Relaxed surfaces of Fe2Pt3 (Fdd2)

Miller indices refer to the conventional cell with roughly a = 9.4 Å, b = 13.1 Å, c = 4.8 Å. A slab's termination, or an adsorbate's site, needn't be the most stable one. Unless it was free, the lattice is the bulk crystal's, which may come from another functional.

A (100) slab (12 Fe and 18 Pt atoms, net moment 46.5 μB), relaxed in r2SCAN with the first 10 atoms held:
30
Lattice="4.7435 0 0 -2.3718 6.5233 0 0 0 26.7572" pbc="T T F"
Pt 2.249 5.159 11.784
Fe 0.006 3.898 11.946
Pt 2.204 0 12.21
Fe 2.378 2.625 12.474
Pt -0.123 1.364 12.637
Pt -1.309 4.626 14.121
Fe 1.192 5.886 14.283
Pt 1.018 3.262 14.547
Fe 1.192 0.637 14.811
Pt 3.435 1.898 14.974
Pt -0.184 5.311 7.242
Fe 2.308 4.084 7.449
Pt 4.59 0.181 7.536
Pt 2.28 1.52 7.839
Fe -0.027 2.765 7.851
Pt 0.969 4.68 9.542
Fe -1.277 5.917 9.577
Pt 3.318 3.291 9.909
Fe 3.487 0.692 10.066
Pt 1.013 1.885 10.251
Pt -0.173 5.146 16.506
Fe 2.301 3.953 16.691
Pt 4.504 0.029 16.848
Pt 2.155 1.419 17.215
Fe -0.091 2.655 17.18
Pt 1.094 4.782 18.919
Fe -1.213 6.027 18.906
Pt 3.404 3.443 19.221
Fe 3.494 0.823 19.308
Pt 1.002 2.049 19.515

A (101) slab (20 Fe and 30 Pt atoms, net moment 78.8 μB), relaxed in r2SCAN with the first 10 atoms held:
50
Lattice="5.241 0 0 0 13.0465 0 0 0 23.1074" pbc="T T F"
Pt 0.149 1.898 11.34
Pt 2.77 7.887 11.34
Pt 3.17 0 11.493
Fe 2.856 2.625 11.528
Fe 0.236 7.16 11.528
Pt 0.55 9.785 11.493
Pt 0.91 4.626 11.726
Pt 3.53 5.159 11.726
Fe 3.327 10.422 11.767
Fe 0.707 12.41 11.767
Pt 2.216 1.856 7.164
Pt 4.836 7.929 7.164
Fe 5.05 2.729 7.35
Fe 2.43 7.056 7.35
Pt 2.919 9.827 7.321
Pt 0.298 13.005 7.321
Fe 0.341 10.426 7.522
Fe 2.962 12.405 7.522
Pt 3.18 4.515 7.556
Pt 0.559 5.27 7.556
Pt 3.917 1.328 9.174
Pt 1.296 8.457 9.174
Pt 1.608 3.283 9.369
Pt 4.228 6.502 9.369
Fe 1.359 0.652 9.47
Fe 3.98 9.133 9.47
Pt 1.971 11.183 9.591
Pt 4.592 11.649 9.591
Fe 4.389 3.871 9.692
Fe 1.769 5.914 9.692
Pt 1.733 1.416 13.468
Pt 4.353 8.369 13.468
Fe 4.42 0.626 13.61
Pt 4.659 3.219 13.595
Pt 2.039 6.565 13.595
Fe 1.8 9.159 13.61
Pt 4.915 11.141 13.817
Pt 2.294 11.691 13.817
Fe 2.197 3.952 13.97
Fe 4.817 5.833 13.97
Pt 3.333 1.725 15.632
Pt 0.712 8.06 15.632
Pt 0.773 0.125 15.691
Fe 0.82 2.739 15.71
Fe 3.44 7.046 15.71
Pt 3.394 9.66 15.691
Pt 3.872 4.482 15.897
Pt 1.251 5.303 15.897
Fe 0.999 10.569 15.911
Fe 3.62 12.262 15.911

A (010) slab (8 Fe and 12 Pt atoms, net moment 31.3 μB), relaxed in r2SCAN:
20
Lattice="4.7435 0 0 -2.3718 4.6737 0 0 0 26.7331" pbc="T T F"
Fe -0.262 3.551 7.425
Pt 3.23 1.271 7.828
Pt 2.132 3.679 8.395
Fe 0.803 1.52 9.027
Pt -0.23 4.127 9.881
Pt 3.128 1.875 10.435
Fe 2.157 4.375 11.051
Pt 0.742 2.272 11.749
Fe 2.119 0.23 12.393
Pt 3.155 2.752 13.084
Pt 4.341 0.415 13.649
Fe 0.933 2.567 14.34
Pt -0.443 4.609 14.985
Fe 3.343 2.038 15.682
Pt 1.942 4.212 16.299
Pt 0.956 1.79 16.852
Fe -0.383 3.857 17.706
Pt 3.317 1.343 18.338
Pt 2.044 3.608 18.905
Fe 0.924 1.214 19.309

A (151) slab (20 Fe and 30 Pt atoms, net moment 78 μB), relaxed in r2SCAN with the first 14 atoms held:
50
Lattice="5.241 0 0 0.1256 12.4252 0 0 0 23.9201" pbc="T T F"
Fe 2.982 3.451 10.049
Fe 4.526 5.716 10.148
Pt 0.562 8.213 10.089
Pt 3.495 12.054 11.552
Pt 4.843 2.015 11.683
Fe 2.508 9.432 11.688
Fe 1.906 6.76 11.84
Pt 1.035 4.333 11.855
Pt 4.369 7.328 12.238
Pt 5.042 9.974 12.208
Pt 3.656 4.613 12.309
Fe 0.961 12.276 12.269
Fe 2.38 2.116 12.369
Pt 1.348 8.454 13.772
Pt 2.332 6.969 7.244
Fe 1.358 4.485 7.29
Pt 3.891 9.289 7.316
Fe 0.778 1.459 7.57
Pt 5.299 11.508 7.594
Pt 3.229 2.23 7.786
Pt 3.965 4.854 7.759
Fe 5.093 7.12 7.787
Pt 2.709 11.871 7.847
Fe 1.414 9.343 7.878
Pt 0.277 3.258 9.265
Fe 4.423 0.697 9.462
Pt 1.753 5.63 9.485
Fe 4.056 10.353 9.637
Pt 3.189 7.924 9.719
Pt 1.768 1.143 10.036
Pt 1.317 10.905 10.015
Pt 2.439 11 13.971
Fe 0.394 5.874 14.075
Fe 4.988 3.408 14.166
Pt 1.009 1.136 14.346
Pt 3.636 1.083 14.294
Fe 3.909 8.833 14.287
Pt 2.976 6.393 14.443
Pt 2.31 3.688 14.495
Fe 5.052 11.269 14.467
Pt 5.166 7.553 16.145
Pt 4.286 4.847 16.208
Fe 2.481 8.043 16.249
Fe 2.254 0.028 16.343
Fe 1.508 5.333 16.312
Pt 1.127 10.173 16.353
Fe 3.428 2.449 16.503
Pt 3.796 10.219 16.467
Pt 0.807 2.725 16.558
Pt 4.868 0.229 16.697

A (131) slab (16 Fe and 24 Pt atoms, net moment 62.9 μB), relaxed in r2SCAN with the first 15 atoms held:
40
Lattice="5.241 0 0 -2.0211 9.1001 0 0 0 25.9216" pbc="T T F"
Pt 4.13 0.056 10.75
Pt 1.509 0.439 11.122
Pt 0.675 6.866 11.148
Pt -0.799 4.521 11.603
Fe 3.453 7.132 11.788
Fe 1.909 4.911 12.245
Fe 3.456 2.011 12.375
Pt 0.749 2.664 12.747
Fe 0.832 8.557 13.174
Pt 0.076 0.104 13.422
Pt -0.038 6.207 13.782
Pt 3.77 3.917 14.18
Pt 2.583 6.589 14.154
Pt 2.296 1.571 14.635
Fe 1.306 4.182 14.821
Fe 2.121 5.481 7.331
Pt -0.516 5.898 7.548
Pt 1.043 3.136 7.781
Pt 3.679 3.358 8.035
Pt 4.933 0.845 8.116
Pt 1.338 7.663 8.528
Fe 2.376 1.025 8.636
Fe -1.197 7.894 9.064
Fe 0.458 4.864 9.5
Pt 2.92 5.66 9.724
Fe -0.211 2.395 10.118
Pt 2.284 3.019 10.388
Fe -0.286 1.943 15.29
Fe -0.767 8.199 15.515
Pt 1.801 8.774 15.767
Fe 3.938 5.677 16.165
Pt 1.198 6.203 16.385
Pt 3.094 3.358 16.899
Pt 1.688 1.006 17.289
Pt 0.512 3.526 17.277
Fe 4.418 1.301 17.637
Pt 3.293 7.82 17.839
Fe 0.656 7.962 18.133
Fe 2.266 5.337 18.427
Pt -0.443 5.694 18.525

A (051) slab (36 Fe and 54 Pt atoms, net moment 140 μB), relaxed in r2SCAN with the first 30 atoms held:
90
Lattice="9.3473 0 0 0 13.5346 0 0 0 23.4927" pbc="T T F"
Pt 6.584 3.074 10.539
Pt 0.427 9.841 10.539
Fe 6.746 0.275 10.64
Pt 8.921 1.777 10.644
Pt 7.011 5.848 10.57
Fe 0.264 7.042 10.64
Pt 7.437 8.545 10.644
Pt 0 12.616 10.57
Fe 9.083 4.35 10.667
Fe 7.275 11.118 10.667
Pt 1.91 0.995 11.682
Pt 2.337 3.77 11.713
Pt 5.1 7.763 11.682
Pt 4.674 10.538 11.713
Fe 4.41 2.272 11.81
Fe 4.938 4.964 11.783
Pt 2.763 6.467 11.787
Fe 2.601 9.04 11.81
Fe 2.073 11.732 11.783
Pt 4.247 13.234 11.787
Pt 0.427 5.685 12.826
Pt 6.584 12.452 12.826
Pt 7.011 1.692 12.856
Fe 0.264 2.886 12.926
Pt 7.437 4.389 12.93
Pt 0 8.46 12.856
Fe 6.746 9.653 12.926
Pt 8.921 11.156 12.93
Fe 9.083 0.194 12.953
Fe 7.275 6.961 12.953
Pt 5.222 2.607 7.317
Pt 4.529 5.293 7.266
Fe 1.804 6.699 7.286
Pt 1.789 9.375 7.317
Pt 2.482 12.06 7.266
Fe 5.206 13.466 7.286
Pt 2.935 1.127 7.359
Fe 2.562 3.632 7.43
Pt 4.076 7.894 7.359
Fe 4.449 10.399 7.43
Pt 0.486 0.498 8.204
Pt 9.329 3.335 8.242
Pt 6.524 7.265 8.204
Pt 7.029 10.102 8.242
Fe 6.747 4.473 8.301
Fe 0.263 11.24 8.301
Fe 7.379 1.755 8.351
Pt 8.873 5.995 8.384
Fe 8.979 8.523 8.351
Pt 7.485 12.763 8.384
Pt 1.884 5.174 9.352
Pt 5.127 11.941 9.352
Pt 4.671 1.141 9.486
Fe 1.988 2.356 9.476
Pt 2.34 7.909 9.486
Fe 5.023 9.123 9.476
Pt 4.196 3.821 9.619
Fe 4.435 6.401 9.556
Pt 2.815 10.588 9.619
Fe 2.576 13.168 9.556
Pt 5.128 3.52 13.909
Pt 4.821 6.35 13.948
Pt 1.883 10.288 13.909
Pt 2.19 13.117 13.948
Pt 2.721 2.239 14.022
Pt 4.289 9.006 14.022
Fe 4.919 0.775 14.053
Fe 2.712 4.831 14.091
Fe 2.091 7.542 14.053
Fe 4.298 11.599 14.091
Pt 0.333 1.636 15.225
Fe 7.311 2.905 15.236
Pt 0.009 4.397 15.218
Fe 6.953 5.76 15.162
Pt 6.678 8.403 15.225
Fe 9.047 9.672 15.236
Pt 7.001 11.164 15.218
Fe 0.058 12.528 15.162
Pt 7.259 0.396 15.291
Pt 9.098 7.163 15.291
Fe 2.229 3.515 16.147
Fe 4.782 10.283 16.147
Fe 2.655 0.614 16.214
Pt 4.615 2.138 16.226
Pt 4.479 4.845 16.173
Pt 2.05 6.147 16.17
Fe 4.355 7.381 16.214
Pt 2.395 8.905 16.226
Pt 2.531 11.613 16.173
Pt 4.961 12.914 16.17
